Relaxed point defects in MoSI (F-43m)

Each is one defect in a periodic cell, named by the atoms that it adds and removes. Nearby atoms may have rearranged, and its site needn't be the most stable one. Unless it was free, the lattice is the bulk crystal's, which may come from another functional.

S in place of one I atom (I15Mo16S17, charge -1), loosely relaxed in r2SCAN:
48
Lattice="0 10.4709 0 -10.4709 0 0 0 0 10.4709" pbc="T T T"
Mo -9.492 0.979 0.972
Mo -4.271 6.2 1.033
Mo -0.989 9.48 0.974
Mo -6.246 4.223 1.107
I -6.575 1.321 1.315
S -1.326 1.312 1.312
I -9.15 3.899 1.312
I -1.328 6.557 1.32
S -9.158 9.146 1.311
I -3.912 9.143 1.319
S -3.932 3.901 1.39
S -6.569 6.537 1.391
S -6.706 3.764 3.756
I -9.148 1.318 3.894
S -3.929 1.391 3.896
S -1.21 3.894 3.89
S -9.079 6.539 3.896
I -3.918 6.55 3.928
I -1.323 9.147 3.888
S -6.576 9.263 3.889
Mo -6.244 1.113 4.222
Mo -9.359 4.224 4.222
Mo -0.922 6.197 4.232
Mo -4.273 9.548 4.231
Mo -4.269 1.037 6.195
Mo -0.922 4.236 6.192
Mo -9.433 6.202 6.196
Mo -6.235 9.549 6.19
I -1.326 1.335 6.548
S -6.568 1.391 6.538
S -9.08 3.903 6.538
I -3.915 3.932 6.539
S -1.269 6.534 6.532
I -6.538 6.56 6.545
I -9.139 9.149 6.544
S -3.937 9.201 6.531
S -9.157 1.312 9.139
I -3.918 1.325 9.141
I -1.32 3.895 9.139
I -9.147 6.548 9.145
I -6.58 9.141 9.131
S -1.327 9.144 9.14
S -3.937 6.534 9.197
S -6.575 3.893 9.257
Mo -0.989 0.978 9.479
Mo -4.272 4.234 9.546
Mo -6.236 6.196 9.547
Mo -9.493 9.48 9.478

I in place of one Mo atom (I17Mo15S16, charge +1), loosely relaxed in r2SCAN:
48
Lattice="0 10.4709 0 -10.4709 0 0 0 0 10.4709" pbc="T T T"
Mo -1.068 9.404 0.92
Mo -4.22 6.252 1.04
Mo -6.159 4.314 1.113
S -1.408 1.142 1.265
I -1.358 6.506 1.333
S -9.33 9.063 1.265
I -3.963 9.113 1.339
S -3.849 3.963 1.398
S -6.509 6.624 1.398
I -6.178 1.441 1.524
I -9.032 4.295 1.523
S -1.293 3.902 3.942
I -1.329 9.144 3.869
S -6.571 9.181 3.941
S -3.906 1.327 4.015
I -9.095 1.378 3.997
I -6.529 3.945 4.046
S -9.147 6.567 4.014
I -3.922 6.553 3.995
Mo -6.223 1.011 4.33
Mo -9.463 4.25 4.329
Mo -0.983 6.203 4.303
Mo -4.271 9.491 4.304
Mo -4.296 0.966 6.294
Mo -0.998 4.221 6.254
Mo -9.506 6.178 6.293
Mo -6.252 9.474 6.254
I -1.475 1.302 6.457
I -9.173 8.998 6.457
S -6.598 1.302 6.634
S -9.169 3.876 6.633
I -3.92 3.921 6.634
I -6.551 6.548 6.633
S -1.343 6.521 6.608
S -3.953 9.129 6.608
S -9.511 0.962 8.074
S -1.359 9.114 9.09
I -3.923 1.263 9.189
I -1.303 3.835 9.194
I -9.206 6.551 9.187
S -3.912 6.56 9.196
I -6.641 9.171 9.193
S -6.544 3.929 9.286
Mo -1.028 0.951 9.426
Mo -9.522 9.445 9.426
Mo -4.238 4.258 9.57
Mo -6.214 6.236 9.57
I -8.885 1.586 10.322

I in place of one Mo atom (I17Mo15S16, charge -1), loosely relaxed in r2SCAN:
48
Lattice="0 10.4709 0 -10.4709 0 0 0 0 10.4709" pbc="T T T"
I -9.564 0.911 0.887
Mo -6.174 4.299 1.032
Mo -4.231 6.242 0.992
Mo -0.996 9.476 0.978
S -1.981 1.187 1.195
S -9.286 8.492 1.195
S -3.87 3.952 1.342
I -1.406 6.541 1.313
S -6.521 6.603 1.342
I -3.937 9.069 1.308
I -6.263 1.431 1.417
I -9.04 4.212 1.419
S -1.261 3.923 3.921
I -3.885 6.586 3.946
S -6.55 9.21 3.92
I -1.293 9.176 3.872
S -3.879 1.344 3.951
I -6.499 3.972 3.966
S -9.128 6.594 3.952
I -9.058 1.414 4.189
Mo -6.181 1.037 4.289
Mo -9.434 4.292 4.29
Mo -0.958 6.234 4.264
Mo -4.238 9.514 4.262
Mo -4.232 0.998 6.24
Mo -0.956 4.262 6.232
Mo -9.473 6.243 6.242
Mo -6.213 9.515 6.232
I -1.403 1.32 6.539
I -9.162 9.077 6.528
S -6.523 1.345 6.591
I -3.871 3.944 6.583
S -9.126 3.951 6.592
I -6.525 6.598 6.583
S -1.309 6.564 6.568
S -3.911 9.162 6.567
S -9.279 1.194 8.496
I -3.939 1.318 9.073
I -9.158 6.528 9.078
S -1.337 9.134 9.146
S -6.544 3.929 9.208
I -1.291 3.874 9.167
S -3.903 6.57 9.158
I -6.59 9.186 9.174
Mo -1.004 0.971 9.474
Mo -4.232 4.266 9.512
Mo -6.208 6.241 9.512
Mo -9.499 9.468 9.474

I in place of one S atom (I17Mo16S15, charge +1), relaxed in r2SCAN:
48
Lattice="0 10.4709 0 -10.4709 0 0 0 0 10.4709" pbc="T T T"
Mo -9.5 0.972 0.967
Mo -6.221 4.251 0.989
Mo -4.254 6.218 0.999
Mo -0.997 9.476 1.007
I -6.574 1.325 1.316
S -1.333 1.31 1.308
I -9.146 3.897 1.319
S -3.92 3.913 1.335
S -6.559 6.552 1.333
S -9.163 9.139 1.308
I -3.915 9.161 1.35
I -1.314 6.561 1.356
I -9.153 1.32 3.894
S -3.919 1.334 3.909
I -6.558 3.916 3.905
S -1.314 3.917 3.913
S -9.139 6.554 3.91
I -3.908 6.565 3.925
S -6.555 9.158 3.913
I -1.301 9.169 3.901
Mo -6.222 0.993 4.249
Mo -9.48 4.251 4.25
Mo -4.252 9.5 4.249
Mo -0.973 6.22 4.251
Mo -4.254 1.001 6.214
Mo -0.972 4.251 6.215
Mo -9.471 6.219 6.215
Mo -6.222 9.501 6.216
I -1.313 1.359 6.545
S -1.308 6.546 6.547
I -9.113 9.16 6.546
S -3.927 9.164 6.546
S -6.559 1.334 6.553
S -9.139 3.914 6.553
I -3.896 3.922 6.565
I -6.547 6.575 6.56
I -1.545 8.929 8.924
S -9.163 1.311 9.134
I -3.924 1.353 9.158
S -6.556 3.916 9.155
I -1.303 3.911 9.158
S -3.926 6.546 9.161
I -9.117 6.552 9.158
I -6.563 9.17 9.16
Mo -0.998 1.013 9.472
Mo -4.253 4.25 9.5
Mo -6.222 6.22 9.498
Mo -9.461 9.476 9.472

I in place of one S atom (I17Mo16S15, charge -1, atomic moments summing to 1.8 μB), loosely relaxed in r2SCAN:
48
Lattice="0 10.4709 0 -10.4709 0 0 0 0 10.4709" pbc="T T T"
Mo -9.501 0.971 0.973
Mo -6.225 4.248 0.986
Mo -4.258 6.215 0.987
Mo -0.976 9.496 1.026
I -6.557 1.329 1.328
S -1.327 1.324 1.324
I -9.144 3.916 1.326
S -3.921 3.911 1.326
S -6.561 6.552 1.326
S -9.148 9.145 1.324
I -1.323 6.548 1.357
I -3.924 9.151 1.356
I -9.136 1.336 3.913
S -3.917 1.328 3.911
I -6.555 3.917 3.906
S -1.314 3.915 3.904
S -9.144 6.555 3.911
I -3.913 6.56 3.922
I -1.329 9.144 3.946
S -6.558 9.159 3.904
Mo -0.972 6.216 4.249
Mo -4.256 9.5 4.248
Mo -6.219 0.986 4.251
Mo -9.486 4.253 4.251
Mo -4.255 0.992 6.212
Mo -0.976 4.251 6.209
Mo -9.481 6.217 6.212
Mo -6.222 9.497 6.208
I -1.327 1.372 6.528
S -1.313 6.548 6.544
I -9.1 9.145 6.528
S -3.925 9.16 6.544
S -6.558 1.327 6.552
S -9.146 3.915 6.552
I -3.904 3.922 6.553
I -6.551 6.57 6.554
I -1.543 8.93 8.926
S -9.151 1.321 9.147
I -3.935 1.36 9.14
I -1.34 3.952 9.134
I -9.112 6.538 9.141
I -6.521 9.133 9.134
S -6.564 3.909 9.156
S -3.934 6.539 9.153
Mo -0.968 1.034 9.503
Mo -4.266 4.248 9.498
Mo -6.225 6.207 9.498
Mo -9.439 9.505 9.502

I in place of one S atom (I17Mo16S15, charge -3), loosely relaxed in r2SCAN:
48
Lattice="0 10.4709 0 -10.4709 0 0 0 0 10.4709" pbc="T T T"
Mo -9.508 0.964 0.958
Mo -6.223 4.251 0.985
Mo -4.264 6.208 0.974
Mo -0.977 9.494 1.021
I -6.557 1.335 1.337
S -1.328 1.323 1.318
I -9.141 3.918 1.336
S -3.918 3.911 1.322
S -6.562 6.555 1.322
S -9.149 9.145 1.317
I -1.317 6.546 1.357
I -3.924 9.153 1.36
I -9.132 1.343 3.901
S -3.919 1.328 3.917
I -6.562 3.909 3.898
S -1.313 3.917 3.906
S -9.144 6.555 3.918
I -3.914 6.558 3.902
S -6.556 9.159 3.907
I -1.317 9.158 3.938
Mo -6.213 0.982 4.258
Mo -9.49 4.26 4.258
Mo -0.963 6.213 4.252
Mo -4.261 9.509 4.253
Mo -4.261 0.984 6.211
Mo -0.974 4.252 6.209
Mo -9.489 6.211 6.212
Mo -6.221 9.498 6.21
I -1.318 1.373 6.541
I -3.913 3.922 6.546
S -1.316 6.549 6.542
I -6.551 6.562 6.547
I -9.102 9.156 6.536
S -3.923 9.157 6.542
S -6.558 1.328 6.553
S -9.145 3.914 6.553
I -1.533 8.94 8.931
S -9.158 1.313 9.144
I -3.932 1.362 9.132
I -1.332 3.933 9.148
I -9.115 6.534 9.137
S -3.938 6.535 9.149
S -6.564 3.908 9.156
I -6.534 9.142 9.151
Mo -0.964 1.039 9.505
Mo -4.271 4.25 9.502
Mo -6.223 6.201 9.502
Mo -9.432 9.507 9.504
